Relaxed surfaces of Na2HgTe (Fm-3m)

Miller indices refer to the conventional cell with roughly a = 7.5 Å. A slab's termination, or an adsorbate's site, needn't be the most stable one. Unless it was free, the lattice is the bulk crystal's, which may come from another functional.

A (111) slab (8 Hg, 16 Na and 8 Te atoms), relaxed in r2SCAN+rVV10:
32
Lattice="5.3278 0 0 0 9.228 0 0 0 32.2206" pbc="T T F"
Hg 0 3.081 7.216
Na 2.664 1.533 8.621
Na 0 6.165 8.63
Te 2.664 4.631 9.54
Te 0 9.224 9.525
Na 2.664 7.699 10.641
Na 0 3.076 10.662
Hg 2.664 1.539 11.81
Hg 0 6.157 11.805
Na 2.664 4.622 12.815
Na 0 9.225 12.808
Te 0 3.075 13.932
Te 2.664 7.698 13.93
Na 2.664 1.539 15.038
Na 0 6.154 15.035
Hg 0 0 16.114
Hg 2.664 4.614 16.106
Na 0 3.075 17.183
Na 2.664 7.688 17.186
Te 2.664 1.539 18.289
Te 0 6.145 18.291
Na 2.664 4.617 19.412
Na 0 9.22 19.406
Hg 0 3.075 20.41
Hg 2.664 7.686 20.415
Na 2.664 1.538 21.559
Na 0 6.143 21.58
Te 2.664 4.618 22.696
Te 0 9.211 22.68
Na 0 3.081 23.6
Na 2.664 7.677 23.591
Hg 2.664 1.533 25.005

A (111) slab (4 Hg, 8 Na and 4 Te atoms), relaxed in r2SCAN+rVV10 with the first 8 atoms held:
16
Lattice="5.3278 0 0 -2.6639 4.614 0 0 0 31.133" pbc="T T F"
Hg 2.664 1.538 11.76
Na 0 0 12.848
Te 0 3.076 13.935
Na 2.664 1.538 15.023
Hg 0 0 16.11
Na 0 3.076 17.198
Te 2.664 1.538 18.285
Na 0 0 19.373
Hg 0 3.076 7.178
Na 2.664 1.538 8.567
Te 0 0 9.554
Na 0 3.076 10.665
Hg 0 3.076 20.394
Na 2.664 1.538 21.577
Te 0 0 22.688
Na 0 3.076 23.525

A (331) slab (14 Hg, 28 Na and 14 Te atoms), relaxed in r2SCAN+rVV10:
56
Lattice="10.6556 0 0 2.6639 11.6117 0 0 0 26.92" pbc="T T F"
Hg 5.323 3.798 7.287
Na 2.627 1.91 8.004
Na 8.021 1.911 8.005
Te 5.325 0.214 8.308
Te 10.652 0.191 8.321
Na 5.324 10.11 8.647
Na 10.654 10.112 8.653
Hg 2.675 7.926 8.759
Hg 7.977 7.947 8.793
Na 10.654 5.942 9.666
Na 5.324 5.962 9.659
Te 2.646 4.282 10.117
Te 8.002 4.288 10.116
Na 10.652 2.444 10.492
Na 5.325 2.453 10.502
Hg 2.661 0.672 10.956
Hg 7.987 0.675 10.958
Na 2.662 10.437 11.174
Na 7.99 10.447 11.178
Te 5.326 8.51 11.511
Te 10.661 8.506 11.506
Na 2.662 6.729 12.15
Na 7.994 6.735 12.157
Hg 5.326 4.876 12.74
Hg 10.656 4.863 12.737
Na 2.662 3.08 13.109
Na 7.993 3.085 13.109
Te 5.329 1.225 13.463
Te 10.654 1.219 13.457
Na 5.33 10.976 13.811
Na 10.654 10.972 13.811
Hg 2.666 9.181 14.18
Hg 7.992 9.193 14.183
Na 5.33 7.327 14.77
Na 10.653 7.321 14.763
Te 2.666 5.547 15.409
Te 7.987 5.55 15.414
Na 5.329 3.619 15.746
Na 10.657 3.609 15.742
Hg 2.667 1.772 15.964
Hg 7.996 1.769 15.962
Na 5.332 0.001 16.428
Na 2.667 11.603 16.418
Te 5.346 9.774 16.803
Te 10.645 9.769 16.804
Na 2.668 8.094 17.261
Na 7.994 8.114 17.254
Hg 10.67 6.109 18.127
Hg 5.317 6.13 18.161
Na 2.668 3.946 18.273
Na 7.994 3.944 18.267
Te 10.659 2.23 18.612
Te 5.332 2.254 18.599
Na 2.7 0.535 18.916
Na 7.962 0.534 18.915
Hg 2.669 10.258 19.633

A (110) slab (6 Hg, 12 Na and 6 Te atoms), relaxed in r2SCAN+rVV10:
24
Lattice="5.3278 0 0 0 7.5347 0 0 0 28.1395" pbc="T T F"
Hg 0 3.767 7.154
Te 0 0 7.548
Na 2.664 1.718 7.472
Na 2.664 5.817 7.472
Te 2.664 3.767 9.939
Na 0 1.882 10.073
Na 0 5.653 10.073
Hg 2.664 0 10.161
Na 2.664 1.893 12.708
Hg 0 3.767 12.731
Na 2.664 5.641 12.708
Te 0 0 12.81
Te 2.664 3.767 15.33
Hg 2.664 0 15.409
Na 0 1.874 15.432
Na 0 5.661 15.432
Hg 0 3.767 17.978
Na 2.664 1.886 18.067
Na 2.664 5.649 18.067
Te 0 0 18.201
Te 2.664 3.767 20.591
Na 0 2.05 20.668
Na 0 5.485 20.668
Hg 2.664 0 20.986

A (210) slab (7 Hg, 14 Na and 7 Te atoms), relaxed in r2SCAN+rVV10:
28
Lattice="7.5347 0 0 -3.7673 8.424 0 0 0 26.6136" pbc="T T F"
Hg 2.328 1.276 6.834
Na 5.167 1.848 7.596
Hg 0.367 3.345 8.441
Te 3.636 8.367 8.478
Na -1.998 5.87 9.176
Na 1.971 5.889 9.213
Te 3.787 3.35 9.955
Na 1.884 0.889 10.714
Na 5.634 0.854 10.885
Te -0.04 6.721 11.487
Hg 3.764 6.778 11.713
Na 1.889 4.236 12.441
Na -1.888 4.222 12.459
Te 0 1.685 13.307
Hg 3.767 1.685 13.307
Na -1.88 7.571 14.155
Na 1.878 7.557 14.173
Hg 0.003 5.015 14.9
Te 3.808 5.072 15.127
Na 1.901 2.516 15.728
Na 5.651 2.48 15.9
Te 3.748 0.02 16.659
Na -1.769 5.924 17.437
Na 1.796 5.905 17.401
Te 0.131 3.427 18.136
Hg 7.168 0.025 18.173
Na 2.368 1.522 19.018
Hg 5.207 2.093 19.78
